Relaxed surfaces of BiIn3Te2 (I4/mmm)

Miller indices refer to the conventional cell with roughly a = 4.4 Å, c = 19.0 Å. A slab's termination, or an adsorbate's site, needn't be the most stable one. Unless it was free, the lattice is the bulk crystal's, which may come from another functional.

A (110) slab with N added as an adsorbate (3 Bi, 9 In, 1 N and 6 Te atoms), relaxed in RPBE with the first 12 atoms held:
19
Lattice="6.411 0 0 -3.2055 9.4993 0 0 0 20.871" pbc="T T F"
Te 3.206 3.185 5.816
Te 0 6.314 5.816
Bi 0 0 6.142
In 3.206 0 6.071
In 0 3.256 6.077
In 3.206 6.243 6.077
In 0 0 9.186
Bi 3.206 0 9.186
In 3.206 3.143 9.186
Te 0 3.296 9.186
Te 3.206 6.204 9.186
In 0 6.356 9.186
N -1.671 9.38 10.671
In -0.289 3.198 12.176
In 3.355 6.361 12.305
In 1.283 8.672 12.407
Bi 1.469 0.737 12.662
Te 3.25 3.221 12.697
Te -0.186 5.995 13.015

A (110) slab with N added as an adsorbate (3 Bi, 9 In, 1 N and 6 Te atoms), relaxed in RPBE with the first 12 atoms held:
19
Lattice="6.411 0 0 -3.2055 9.4993 0 0 0 20.871" pbc="T T F"
Te 3.206 3.185 5.816
Te 0 6.314 5.816
Bi 0 0 6.142
In 3.206 0 6.071
In 0 3.256 6.077
In 3.206 6.243 6.077
In 0 0 9.186
Bi 3.206 0 9.186
In 3.206 3.143 9.186
Te 0 3.296 9.186
Te 3.206 6.204 9.186
In 0 6.356 9.186
Bi 5.763 0.322 12.203
In -0.484 9.292 12.238
In 0.343 3.285 12.267
Te 3.195 2.773 12.569
Te 0.424 6.168 12.602
In 3.693 6.347 12.62
N -2.331 8.525 12.966

A (110) slab with O added as an adsorbate (3 Bi, 9 In, 1 O and 6 Te atoms), relaxed in RPBE with the first 12 atoms held:
19
Lattice="6.411 0 0 -3.2055 9.4993 0 0 0 20.871" pbc="T T F"
Te 3.206 3.185 5.816
Te 0 6.314 5.816
Bi 0 0 6.142
In 3.206 0 6.071
In 0 3.256 6.077
In 3.206 6.243 6.077
In 0 0 9.186
Bi 3.206 0 9.186
In 3.206 3.143 9.186
Te 0 3.296 9.186
Te 3.206 6.204 9.186
In 0 6.356 9.186
In 3.587 0.408 12.249
In 2.79 6.232 12.249
Bi -2.566 9.127 12.159
In -0.421 3.301 12.614
Te -0.033 6.854 12.608
Te 2.821 3.366 12.796
O 5.534 1.013 12.87

A (110) slab with O added as an adsorbate (3 Bi, 9 In, 1 O and 6 Te atoms), relaxed in RPBE with the first 12 atoms held:
19
Lattice="6.411 0 0 -3.2055 9.4993 0 0 0 20.871" pbc="T T F"
Te 3.206 3.185 5.816
Te 0 6.314 5.816
Bi 0 0 6.142
In 3.206 0 6.071
In 0 3.256 6.077
In 3.206 6.243 6.077
In 0 0 9.186
Bi 3.206 0 9.186
In 3.206 3.143 9.186
Te 0 3.296 9.186
Te 3.206 6.204 9.186
In 0 6.356 9.186
Bi 0.88 0.136 12.112
In 2.929 6.017 12.163
In 4.128 0.073 12.266
In 0.019 3.521 12.391
Te 3.367 3.229 12.69
Te 0.244 6.514 12.687
O -2.456 7.681 12.856

A (110) slab with O added as an adsorbate (3 Bi, 9 In, 1 O and 6 Te atoms), relaxed in RPBE with the first 12 atoms held:
19
Lattice="6.411 0 0 -3.2055 9.4993 0 0 0 20.871" pbc="T T F"
Te 3.206 3.185 5.816
Te 0 6.314 5.816
Bi 0 0 6.142
In 3.206 0 6.071
In 0 3.256 6.077
In 3.206 6.243 6.077
In 0 0 9.186
Bi 3.206 0 9.186
In 3.206 3.143 9.186
Te 0 3.296 9.186
Te 3.206 6.204 9.186
In 0 6.356 9.186
O -2.561 9.476 11.223
In -0.438 9.497 12.285
In -0.225 3.244 12.375
In 2.967 6.267 12.394
Te 2.904 3.195 12.522
Te -0.305 6.304 12.552
Bi 5.985 0.01 13.098

A (110) slab with C added as an adsorbate (3 Bi, 1 C, 9 In and 6 Te atoms), relaxed in RPBE with the first 12 atoms held:
19
Lattice="6.411 0 0 -3.2055 9.4993 0 0 0 20.871" pbc="T T F"
Te 3.206 3.185 5.816
Te 0 6.314 5.816
Bi 0 0 6.142
In 3.206 0 6.071
In 0 3.256 6.077
In 3.206 6.243 6.077
In 0 0 9.186
Bi 3.206 0 9.186
In 3.206 3.143 9.186
Te 0 3.296 9.186
Te 3.206 6.204 9.186
In 0 6.356 9.186
In 3.537 1.349 12.156
In 2.874 6.337 12.334
Bi -2.533 9.449 12.278
Te -0.315 6.325 12.426
In 0.019 3.52 12.534
C 5.641 1.516 12.695
Te 2.637 3.64 13.711

A (110) slab with C added as an adsorbate (3 Bi, 1 C, 9 In and 6 Te atoms), relaxed in RPBE with the first 12 atoms held:
19
Lattice="6.411 0 0 -3.2055 9.4993 0 0 0 20.871" pbc="T T F"
Te 3.206 3.185 5.816
Te 0 6.314 5.816
Bi 0 0 6.142
In 3.206 0 6.071
In 0 3.256 6.077
In 3.206 6.243 6.077
In 0 0 9.186
Bi 3.206 0 9.186
In 3.206 3.143 9.186
Te 0 3.296 9.186
Te 3.206 6.204 9.186
In 0 6.356 9.186
C 3.557 2.912 11.708
In -0.699 3.601 12.027
In 3.297 0.677 12.117
In 3.025 6.674 12.174
Bi -0.001 0.181 12.273
Te -0.495 6.441 12.52
Te 2.283 3.937 13.047

A (110) slab with C added as an adsorbate (3 Bi, 1 C, 9 In and 6 Te atoms), relaxed in RPBE with the first 12 atoms held:
19
Lattice="6.411 0 0 -3.2055 9.4993 0 0 0 20.871" pbc="T T F"
Te 3.206 3.185 5.816
Te 0 6.314 5.816
Bi 0 0 6.142
In 3.206 0 6.071
In 0 3.256 6.077
In 3.206 6.243 6.077
In 0 0 9.186
Bi 3.206 0 9.186
In 3.206 3.143 9.186
Te 0 3.296 9.186
Te 3.206 6.204 9.186
In 0 6.356 9.186
C 0.204 5.932 11.724
In -0.221 3.702 12.141
In 2.473 6.174 12.072
In 3.18 0.421 12.201
Bi -0.053 0.604 12.22
Te 3.287 3.458 12.881
Te -1.018 7.092 13.014

A (110) slab (5 Bi, 15 In and 10 Te atoms), relaxed in r2SCAN+rVV10:
30
Lattice="6.2194 0 0 -3.1097 9.2433 0 0 0 26.8988" pbc="T T F"
Bi 0 0 7.145
Te 3.11 3.134 7.128
Te 0 6.109 7.128
In 3.11 0 7.402
In 0 3.096 7.358
In 3.11 6.147 7.358
In 0 0 10.21
In 3.11 3.063 10.231
In 0 6.18 10.231
Te 0 3.18 10.342
Te 3.11 6.063 10.342
Bi 3.11 0 10.439
Bi 0 0 13.449
In 3.11 0 13.449
In 0 3.102 13.449
Te 3.11 3.124 13.449
Te 0 6.119 13.449
In 3.11 6.141 13.449
Bi 3.11 0 16.46
Te 0 3.18 16.557
Te 3.11 6.063 16.557
In 0 0 16.689
In 3.11 3.063 16.668
In 0 6.18 16.668
In 3.11 0 19.497
In 0 3.096 19.541
In 3.11 6.147 19.541
Bi 0 0 19.754
Te 3.11 3.134 19.771
Te 0 6.109 19.771

A (316) slab (9 Bi, 27 In and 18 Te atoms), relaxed in r2SCAN+rVV10 with the first 18 atoms held:
54
Lattice="11.5667 0 0 -4.8784 12.1931 0 0 0 27.0761" pbc="T T F"
Te 3.194 1.42 12.241
In 8.223 3.421 12.27
Te 1.684 5.421 12.3
In 6.604 7.481 12.274
Bi 0 9.517 12.27
In 4.963 11.553 12.267
In 5.714 0.038 13.538
In 4.096 4.098 13.542
Bi 9.059 6.134 13.538
In 2.454 8.171 13.534
Te 7.375 10.23 13.508
Te 10.743 2.038 13.568
In 1.588 0.715 14.81
Bi 6.55 2.752 14.806
In -0.054 4.788 14.802
Te 4.867 6.848 14.776
In -1.672 8.848 14.806
Te 3.356 10.849 14.835
Te 4.831 7.01 7.053
In 7.174 5.257 8.226
Te 2.558 3.168 8.326
Te 6.755 11.614 8.406
Bi 0.595 7.083 8.456
In 5.841 8.999 8.691
In 3.199 5.921 9.238
In 9.573 0.827 9.693
Bi 9.932 3.694 9.705
Te 8.225 7.797 9.663
In 1.539 9.538 9.677
In 4.751 2.201 9.774
Bi 6.791 0.195 10.354
In -2.667 10.74 10.821
In 0.995 2.942 10.87
Te 5.517 4.791 10.868
Te 4.133 8.763 10.972
In -0.805 6.711 11.056
In 7.355 5.558 16.02
Te 2.417 3.506 16.104
Te 1.033 7.477 16.208
In 5.556 9.326 16.206
In 9.217 1.529 16.255
Bi -0.241 12.074 16.722
In 1.799 10.068 17.303
In 5.011 2.731 17.399
Te -1.675 4.471 17.413
Bi -3.382 8.575 17.371
In -3.023 11.442 17.384
In 3.351 6.348 17.838
In 0.71 3.27 18.385
Bi 5.955 5.186 18.62
Te -0.205 0.655 18.67
In -0.624 7.012 18.85
Te 3.992 9.101 18.75
Te 1.719 5.258 20.023

A (316) slab (13 Bi, 39 In and 26 Te atoms), relaxed in r2SCAN+rVV10 with the first 18 atoms held:
78
Lattice="11.5667 0 0 -4.8784 12.1931 0 0 0 32.1463" pbc="T T F"
In 1.588 0.715 14.81
Bi 6.55 2.752 14.806
In -0.054 4.788 14.802
Te 4.867 6.848 14.776
In -1.672 8.848 14.806
Te 3.356 10.849 14.835
Te 2.358 3.465 16.043
In 9.005 1.405 16.069
In 7.387 5.465 16.073
Te 0.848 7.466 16.103
In 5.768 9.525 16.077
Bi -0.836 11.562 16.073
Te 11.417 0.082 17.311
In 4.878 2.083 17.341
In 3.26 6.143 17.345
Bi 8.223 8.179 17.341
In 1.618 10.216 17.337
Te 9.906 4.083 17.37
Te 4.926 7.064 7.057
Te 2.676 3.227 8.266
In 7.195 5.268 8.258
Te 6.695 11.657 8.342
Bi 0.684 7.096 8.453
In 5.863 9.046 8.758
In 3.294 5.972 9.189
Bi 9.902 3.692 9.702
Te 8.282 7.809 9.673
In 1.471 9.542 9.789
In 9.641 0.801 9.892
In 4.764 2.217 9.852
Bi 6.795 0.209 10.41
In -2.477 10.825 10.537
In 1.033 3.099 10.721
Te 5.542 4.821 10.931
In -0.756 6.717 11.05
Te 4.143 8.814 11.038
Te 3.032 1.472 12.14
In 8.3 3.516 12.282
In 6.684 7.528 12.262
Te 1.706 5.431 12.422
Bi -0.014 9.505 12.391
In 4.984 11.521 12.386
Te -4.083 10.298 13.312
In 5.697 0.041 13.493
In 4.083 4.069 13.533
Bi 9.067 6.145 13.618
In 2.398 8.193 13.628
Te -0.83 2.094 13.702
Te 4.036 8.836 18.445
In 0.808 2.738 18.519
Bi 5.706 4.785 18.528
In -0.877 6.862 18.614
In -2.49 10.889 18.653
Te 7.29 0.633 18.834
Te 1.501 5.5 19.724
Bi 3.22 1.426 19.755
In 4.911 11.602 19.761
In 8.09 3.402 19.884
In 6.473 7.415 19.864
Te 0.174 9.459 20.006
Te 10.63 2.117 21.108
In 3.963 4.214 21.096
Te -2.336 6.109 21.215
In 2.173 7.831 21.426
In 5.683 0.106 21.61
Bi -3.588 10.722 21.736
In -1.557 8.713 22.294
In 5.133 10.13 22.255
In 1.736 1.389 22.357
Bi 4.871 7.239 22.444
Te 6.491 3.121 22.473
In -0.088 4.958 22.958
In 8.91 1.885 23.389
Bi 2.522 3.834 23.694
Te 3.2 11.467 23.804
In 7.578 5.663 23.888
Te 0.531 7.704 23.88
Te 9.847 3.867 25.089

A (105) slab (10 Bi, 30 In and 20 Te atoms), relaxed in r2SCAN+rVV10:
60
Lattice="8.7956 0 0 -2.1989 14.3637 0 0 0 28.6102" pbc="T T F"
Bi -2.171 14.281 7.235
In 2.209 8.887 7.736
In 6.582 8.962 7.743
Te 2.242 3.565 8.268
Te 6.545 3.571 8.271
In -0.263 12.8 8.917
In 4.692 12.78 8.876
Te -0.012 7.167 8.99
Te 4.41 7.194 9.035
In -0.003 2.041 9.32
In 4.389 2.23 9.701
Bi 2.22 11.298 9.828
Bi 6.614 10.937 10.305
In 2.179 5.515 10.428
In 6.62 5.493 10.445
Te 6.579 0.382 11.108
Te 2.224 0.376 11.169
In 0.053 9.113 11.304
In 4.349 9.142 11.335
Te 0.004 3.837 11.939
Te 4.394 3.924 12.059
In 2.227 13.031 12.367
In 6.573 13.026 12.489
Bi 6.613 7.513 12.821
Bi 2.197 7.554 12.835
In 2.177 2.341 13.51
In 6.625 2.335 13.459
Te 0.043 11.363 13.821
Te 4.363 11.391 13.871
In 0 5.948 14.305
In 4.398 5.948 14.305
Te 4.433 0.505 14.739
Te -0.043 0.533 14.79
In 6.619 9.556 15.1
In 2.171 9.561 15.152
Bi 6.599 4.342 15.776
Bi 2.182 4.383 15.789
In 0.024 13.234 16.121
In 4.37 13.229 16.243
Te 4.402 7.973 16.552
Te -0.004 8.059 16.671
In -0.053 2.783 17.306
In 4.446 2.755 17.276
Te 6.571 11.52 17.441
Te 2.216 11.515 17.502
In 2.176 6.403 18.165
In 6.617 6.381 18.182
Bi 2.182 0.959 18.305
Bi 6.576 0.598 18.782
In 4.407 9.666 18.909
In 0.003 9.855 19.29
Te 0.012 4.729 19.62
Te 4.385 4.702 19.575
In -1.936 13.46 19.693
In 1.905 13.48 19.734
Te 2.251 8.326 20.339
Te 6.554 8.331 20.342
In 2.213 2.935 20.867
In 6.586 3.01 20.875
Bi -0.028 11.979 21.376

A (114) slab (5 Bi, 15 In and 10 Te atoms), relaxed in r2SCAN+rVV10:
30
Lattice="6.2194 0 0 3.1097 11.1408 0 0 0 26.5109" pbc="T T F"
Te 3.11 2.582 7.152
In 6.219 2.687 7.348
Bi 6.219 9.343 8.141
In 3.11 9.5 8.305
Te 6.219 5.245 8.88
In 3.11 4.896 8.989
In 3.11 0.787 9.613
Te 6.219 0.953 9.87
Bi 3.11 7.614 10.72
In 6.219 7.743 10.671
Te 3.11 3.254 11.467
In 6.219 3.471 11.471
In 3.11 10.227 12.346
Te 6.219 10.313 12.486
In 3.11 5.933 13.255
Bi 6.219 5.933 13.255
Te 6.219 1.553 14.025
In 3.11 1.639 14.164
In 6.219 8.395 15.04
Te 3.11 8.612 15.044
In 6.219 4.123 15.84
Bi 3.11 4.252 15.791
Te 6.219 10.912 16.641
In 3.11 11.078 16.898
In 3.11 6.969 17.522
Te 6.219 6.621 17.631
In 3.11 2.366 18.206
Bi 6.219 2.522 18.37
In 6.219 9.179 19.162
Te 3.11 9.283 19.359

A (118) slab (6 Bi, 18 In and 12 Te atoms), relaxed in r2SCAN+rVV10 with the first 14 atoms held:
36
Lattice="6.2194 0 0 3.1097 15.4971 0 0 0 26.8329" pbc="T T F"
Te 3.11 1.136 11.508
In 6.219 1.185 11.573
Bi 3.11 5.513 12.184
In 6.219 5.513 12.184
In 6.219 9.841 12.794
Te 3.11 9.89 12.86
Te 3.11 14.137 13.362
In 6.219 14.186 13.428
In 3.11 3.017 14.039
Bi 6.219 3.017 14.039
In 3.11 7.345 14.649
Te 6.219 7.394 14.715
Te 6.219 11.641 15.217
In 3.11 11.69 15.283
Te 3.11 1.75 7.242
In 6.219 1.778 7.511
Te 3.11 14.724 9.067
In 6.219 14.899 9.142
In 3.11 3.51 9.67
Te 6.219 3.758 9.693
Bi 6.219 7.982 10.427
In 3.11 8.066 10.471
Te 6.219 12.338 10.993
In 3.11 12.382 10.99
In 6.219 0.49 15.742
Bi 3.11 0.45 15.89
Te 3.11 4.755 16.516
In 6.219 5.009 16.481
Te 3.11 9.111 16.985
In 6.219 9.036 17.385
In 6.219 13.3 17.68
Bi 3.11 13.651 17.652
In 3.11 6.622 18.832
Te 6.219 6.515 19.017
In 3.11 11.087 19.276
Bi 6.219 11.015 19.637

A (325) slab (9 Bi, 27 In and 18 Te atoms), relaxed in r2SCAN+rVV10 with the first 21 atoms held:
54
Lattice="9.7523 0 0 0.9916 15.8254 0 0 0 25.6344" pbc="T T F"
In 7.769 8.068 10.875
Te 4.78 14.366 11.046
In 0.928 4.83 11.258
Bi 7.769 11.123 11.455
In 3.866 1.591 11.651
Te 1.006 7.881 11.863
In 7.769 14.179 12.034
Te 3.789 4.651 12.204
In 0.928 10.941 12.417
Bi 6.778 1.409 12.613
In 3.866 7.701 12.809
Te 1.006 13.991 13.022
In 6.778 4.464 13.192
Te 3.789 10.762 13.362
In 9.689 1.226 13.575
Bi 6.778 7.519 13.771
In 3.866 13.812 13.967
Te 9.766 4.277 14.18
In 6.778 10.574 14.35
Te 2.797 1.047 14.521
In 9.689 7.337 14.733
Te 3.187 15.589 7.088
In 2.358 2.365 8.191
Te 5.216 2.54 8.324
Te 1.927 5.179 8.261
In 5.86 15.411 8.371
In 8.816 11.742 8.532
In 1.934 8.423 8.888
Bi 8.793 14.82 9.184
Te 1.986 11.54 9.395
In 4.649 5.269 9.493
Te 4.889 8.207 9.728
In 2.054 14.56 9.674
In 7.739 1.932 9.874
Bi 7.757 5.01 10.398
In 4.771 11.224 10.499
Te 1.029 1.808 10.701
Bi 6.848 13.6 14.92
Te 9.706 10.269 15.399
In 2.748 4.149 15.545
In 9.782 13.301 15.671
Te 2.718 7.2 15.858
In 5.634 0.771 15.965
Bi 5.872 3.96 16.023
In 2.919 10.197 16.187
In 5.607 7.084 16.536
Te 8.833 0.446 16.624
In 8.735 3.373 16.82
Bi 5.75 10.175 17.154
Te 2.383 12.824 17.281
In 1.883 0.813 17.377
In 5.251 13.226 17.471
Te 1.485 3.57 18.181
Bi 4.393 0.073 18.64

A (1 1 12) slab (8 Bi, 24 In and 16 Te atoms), relaxed in r2SCAN+rVV10 with the first 20 atoms held:
48
Lattice="6.2194 0 0 3.1097 20.8222 0 0 0 28.273" pbc="T T F"
Te 3.11 2.717 11.436
Te 3.11 6.807 12.687
In 6.219 20.716 12.743
In 6.219 6.843 12.76
In 3.11 13.779 12.752
Bi 6.219 13.779 12.752
Te 3.11 20.752 12.817
Te 6.219 4.02 14.067
In 3.11 4.056 14.141
Bi 3.11 10.993 14.132
In 6.219 10.993 14.132
In 3.11 17.929 14.124
Te 6.219 17.966 14.197
Te 3.11 1.234 15.448
In 6.219 1.27 15.521
In 3.11 8.206 15.513
Bi 6.219 8.206 15.513
In 6.219 15.143 15.504
Te 3.11 15.179 15.577
Te 3.11 19.269 16.828
Bi 3.11 4.121 7.238
In 6.219 3.949 7.542
Bi 6.219 1.081 8.57
Te 3.11 8.472 8.635
In 3.11 1.498 8.721
In 6.219 8.297 8.766
In 3.11 5.707 9.774
Bi 6.219 19.367 10.009
Te 6.219 5.516 10.131
In 3.11 19.339 10.182
In 6.219 2.595 11.222
In 3.11 9.474 11.406
Te 6.219 9.702 11.385
Bi 3.11 16.553 11.384
In 6.219 16.592 11.473
In 6.219 5.397 16.725
Bi 3.11 5.456 16.806
In 6.219 19.273 16.785
Te 6.219 12.425 16.924
In 3.11 12.27 17.024
In 3.11 16.534 18.13
Te 3.11 9.445 18.364
In 6.219 9.754 18.355
Te 6.219 16.681 18.358
In 6.219 13.761 19.549
Te 3.11 13.975 19.716
In 3.11 11.166 20.766
Te 6.219 11.161 21.035

A (112) slab (10 Bi, 30 In and 20 Te atoms), relaxed in r2SCAN+rVV10 with the first 24 atoms held:
60
Lattice="6.2194 0 0 0 19.5047 0 0 0 29.1968" pbc="T T F"
Te 0 3.789 12.119
In 3.11 3.866 12.145
Te 0 13.541 12.119
In 3.11 13.619 12.145
In 0 6.778 13.125
Bi 3.11 6.778 13.125
In 0 16.53 13.125
Bi 3.11 16.53 13.125
Te 0 0.014 14.13
In 3.11 9.689 14.104
Te 0 9.766 14.13
In 3.11 19.441 14.104
Te 3.11 2.797 15.067
In 0 2.875 15.093
Te 3.11 12.55 15.067
In 0 12.627 15.093
Bi 0 5.786 16.072
In 3.11 5.786 16.072
Bi 0 15.538 16.072
In 3.11 15.538 16.072
In 0 8.697 17.051
Te 3.11 8.775 17.078
In 0 18.449 17.051
Te 3.11 18.527 17.078
Bi 3.11 8.897 7.188
In 0 9.003 7.487
Te 0 1.938 8.11
Te 0 11.911 8.15
In 3.11 2.08 8.319
In 3.11 11.63 8.363
Te 3.11 4.959 9.06
Te 3.11 14.554 9.075
In 0 4.663 9.255
In 0 14.623 9.34
In 3.11 7.823 10.017
Bi 0 7.714 10.242
In 3.11 17.418 10.23
Bi 0 17.521 10.253
In 0 0.989 10.989
In 0 10.693 11.038
Te 3.11 0.984 11.155
Te 3.11 10.81 11.21
Te 0 1.827 18.042
Te 0 11.506 17.987
In 3.11 1.822 18.208
In 3.11 11.623 18.159
Bi 3.11 4.795 18.944
In 0 4.898 18.966
Bi 3.11 14.602 18.955
In 0 14.493 19.179
In 3.11 7.693 19.857
In 3.11 17.653 19.942
Te 0 7.762 20.121
Te 0 17.357 20.137
In 0 10.686 20.834
In 0 0.732 20.878
Te 3.11 10.405 21.047
Te 3.11 0.873 21.087
In 3.11 13.313 21.71
Bi 0 13.419 22.008

A (112) slab (5 Bi, 15 In and 10 Te atoms), relaxed in r2SCAN+rVV10 with the first 10 atoms held:
30
Lattice="6.2194 0 0 0 9.7523 0 0 0 28.2175" pbc="T T F"
Bi 0 7.769 12.145
In 3.11 7.769 12.145
In 0 0.928 13.125
Te 3.11 1.006 13.151
Te 0 3.789 14.087
In 3.11 3.866 14.113
In 0 6.778 15.093
Bi 3.11 6.778 15.093
Te 0 0.014 16.098
In 3.11 9.689 16.072
Te 3.11 3.015 7.086
In 0 3.087 7.323
Te 0 5.963 8.116
In 3.11 5.707 8.296
Bi 3.11 8.718 9.249
In 0 8.74 9.291
In 3.11 1.929 9.915
Te 0 2.004 10.172
Te 3.11 4.713 11.105
In 0 4.881 11.091
Te 3.11 2.774 17.042
In 0 2.827 17.154
Bi 0 5.825 17.954
In 3.11 5.795 18.297
In 0 8.739 18.902
Te 3.11 8.765 19.199
In 3.11 1.934 19.877
Te 0 1.706 20.099
In 0 4.614 20.746
Bi 3.11 4.642 21.1

A (116) slab (5 Bi, 15 In and 10 Te atoms), relaxed in r2SCAN+rVV10 with the first 12 atoms held:
30
Lattice="6.2194 0 0 0 13.1328 0 0 0 25.4172" pbc="T T F"
In 0 2.135 11.621
Te 3.11 2.077 11.563
In 0 6.506 11.614
Bi 3.11 6.506 11.614
In 0 10.876 11.607
Te 3.11 10.934 11.666
Bi 0 4.297 13.803
In 3.11 4.297 13.803
In 3.11 8.667 13.796
Te 0 13.001 13.752
In 3.11 13.059 13.81
Te 0 8.725 13.854
Te 3.11 2.341 7.173
In 0 2.213 7.467
In 3.11 0.141 9.296
Te 0 4.46 9.389
Te 0 13.082 9.434
In 3.11 4.173 9.474
Bi 0 8.684 9.534
In 3.11 8.797 9.599
Bi 3.11 2.158 15.898
In 0 6.623 15.947
Te 3.11 10.715 15.885
In 0 1.868 15.959
Te 3.11 6.372 15.995
In 0 10.729 16.217
In 3.11 13.013 17.878
In 3.11 8.517 18.044
Te 0 8.489 18.231
Bi 0 12.971 18.186

A (1 1 10) slab (7 Bi, 21 In and 14 Te atoms), relaxed in r2SCAN+rVV10 with the first 20 atoms held:
42
Lattice="6.2194 0 0 0 18.0885 0 0 0 27.7105" pbc="T T F"
In 0 3.62 11.459
Te 3.11 3.662 11.53
Bi 0 14.793 11.997
In 3.11 14.793 11.997
Te 3.11 7.835 12.465
In 0 7.877 12.535
In 3.11 0.947 13.048
Te 0 0.989 13.119
In 0 12.12 13.586
Bi 3.11 12.12 13.586
Te 0 5.162 14.054
In 3.11 5.204 14.124
In 0 16.362 14.637
Te 3.11 16.404 14.708
Bi 0 9.447 15.175
In 3.11 9.447 15.175
Te 3.11 2.489 15.643
In 0 2.531 15.713
In 3.11 13.689 16.226
Te 0 13.731 16.297
Bi 3.11 4.733 7.204
In 0 4.602 7.561
Te 3.11 9.159 8.264
In 0 9.027 8.448
Bi 0 1.895 8.922
In 3.11 2.26 8.908
In 3.11 6.495 9.628
Te 0 6.368 10.012
Bi 3.11 17.502 10.4
In 0 17.456 10.609
In 3.11 10.387 10.947
Te 0 10.651 10.933
In 0 6.748 16.612
Bi 3.11 6.811 16.682
In 3.11 17.962 17.151
Te 0 18.031 17.378
Te 3.11 10.933 17.883
In 0 11.182 17.888
In 0 15.261 18.79
Te 3.11 15.509 18.898
In 3.11 12.796 20.142
Te 0 12.757 20.455

A (213) slab (12 Bi, 36 In and 24 Te atoms), relaxed in r2SCAN+rVV10 with the first 30 atoms held:
72
Lattice="9.8337 0 0 -1.9667 19.4052 0 0 0 25.7018" pbc="T T F"
Bi 1.967 1.196 10.977
Te 4.917 4.499 10.955
Te 7.867 7.596 10.999
Bi 0.983 10.899 10.977
Te 3.933 14.202 10.955
Te 6.884 17.298 10.999
In 4.917 1.495 11.914
In 7.867 4.72 11.917
In 0.983 7.973 11.911
In 3.933 11.198 11.914
In 6.884 14.423 11.917
In 0 17.675 11.911
Te 0.983 5.097 12.829
Te 0 14.8 12.829
Bi 7.867 1.794 12.851
Te 3.933 8.194 12.873
Bi 6.884 11.497 12.851
Te 2.95 17.896 12.873
In 0.983 2.093 13.788
In 3.933 5.318 13.791
In 6.884 8.571 13.785
In 0 11.796 13.788
In 2.95 15.021 13.791
In 5.9 18.273 13.785
Bi 3.933 2.392 14.725
Te 6.884 5.695 14.703
Te 0 8.792 14.747
Bi 2.95 12.095 14.725
Te 5.9 15.398 14.703
Te -0.983 18.494 14.747
Te 6.534 6.546 7.037
Bi -1.691 19.11 6.952
Te 4.983 15.822 7.147
In 6.103 3.696 8.139
In 7.683 16.495 8.212
In 2.11 9.928 8.261
In 0.899 19.394 8.345
In 8.899 6.482 8.507
In 5.237 13.313 8.454
Te 1.912 6.938 8.762
Te 8.108 13.61 8.789
Te 8.983 3.684 9.095
Bi 5.033 10.402 9.131
Te 1.05 16.559 9.127
Bi 5.801 0.538 9.158
In 8.972 0.659 9.556
In 5.067 7.254 9.565
In 3.92 16.978 9.621
In 1.962 4.214 10.21
In 7.865 10.776 10.164
In 0.932 13.85 10.245
In 6.886 2.515 15.537
In 2.955 9.077 15.492
In 2.018 18.845 15.457
In -0.15 6.037 16.136
In 5.779 12.632 16.146
In -0.97 15.717 16.081
Bi -0.884 12.753 16.544
Bi -0.116 2.888 16.571
Te 5.767 9.607 16.606
Te 1.901 16.137 16.574
Te 3.005 6.352 16.94
Te 4.675 19.086 16.913
In 5.852 6.809 17.195
In 7.547 19.382 17.248
In 2.807 3.363 17.441
In 2.051 13.302 17.357
In 5.101 16.201 17.489
In 8.648 9.595 17.563
Te 7.8 16.874 18.554
Te 8.216 6.745 18.665
Bi 4.641 13.585 18.75

A (113) slab (8 Bi, 24 In and 16 Te atoms), relaxed in r2SCAN+rVV10 with the first 18 atoms held:
48
Lattice="6.2194 0 0 3.1097 20.7071 0 0 0 25.5736" pbc="T T F"
Te 3.11 4.036 11.366
In 6.219 4.109 11.403
In 3.11 10.994 11.394
Te 6.219 11.067 11.431
Bi 3.11 17.905 11.399
In 6.219 17.905 11.399
Te 3.11 0.013 12.819
In 3.11 6.851 12.787
Bi 6.219 6.851 12.787
Te 3.11 13.689 12.754
In 6.219 13.762 12.791
In 3.11 20.647 12.782
Te 6.219 2.635 14.142
In 3.11 2.708 14.179
In 6.219 9.593 14.171
Te 3.11 9.666 14.207
In 3.11 16.504 14.175
Bi 6.219 16.504 14.175
Bi 6.217 10.089 6.916
Te 3.107 2.931 7.049
In 6.217 3.018 7.339
In 3.107 9.96 7.51
Te 3.109 12.742 8.509
Te 6.216 5.704 8.58
In 3.107 5.376 8.705
In 6.218 12.417 8.736
Bi 6.221 19.235 8.651
In 3.111 19.461 8.754
In 6.218 8.573 9.505
In 3.108 1.366 9.619
Te 6.218 15.138 9.89
Te 6.218 1.518 9.987
Bi 3.108 8.226 10.048
In 3.108 15.122 10.21
In 6.221 5.513 15.408
Bi 3.112 5.436 15.501
Te 6.22 12.175 15.55
In 6.219 19.451 15.479
Te 3.111 19.138 15.664
In 3.111 12.317 15.954
In 6.219 1.163 16.782
In 6.217 14.927 16.808
In 3.111 8.298 16.869
Bi 3.108 15.154 16.908
Te 3.11 1.255 17.004
Te 6.22 7.954 17.146
In 6.22 10.699 18.221
Te 3.112 10.761 18.506

A (118) slab (6 Bi, 18 In and 12 Te atoms), relaxed in r2SCAN+rVV10 with the first 20 atoms held:
36
Lattice="6.2194 0 0 3.1097 15.4971 0 0 0 28.6877" pbc="T T F"
In 6.219 4.849 11.55
Te 3.11 4.898 11.616
Te 3.11 9.145 12.118
In 6.219 9.194 12.184
Bi 3.11 13.522 12.794
In 6.219 13.522 12.794
In 3.11 2.353 13.405
Te 6.219 2.402 13.471
Te 6.219 6.649 13.973
In 3.11 6.698 14.039
In 3.11 11.026 14.649
Bi 6.219 11.026 14.649
In 3.11 15.354 15.26
Te 6.219 15.403 15.325
Te 3.11 4.153 15.828
In 6.219 4.202 15.893
Bi 3.11 8.53 16.504
In 6.219 8.53 16.504
In 6.219 12.858 17.114
Te 3.11 12.907 17.18
Bi 3.109 5.614 7.249
In 6.219 5.445 7.652
In 3.108 3.23 9.1
Bi 6.217 2.847 9.213
In 3.11 7.25 9.757
Te 6.22 7.526 9.789
Bi 3.11 0.556 10.953
In 6.219 0.533 11.147
In 3.111 1.676 17.615
Te 6.22 1.762 17.805
Te 6.221 10.226 19.045
In 3.111 10.504 18.99
In 3.111 14.665 19.521
Te 6.221 14.918 19.63
In 6.221 12.328 21.095
Te 3.112 12.311 21.396
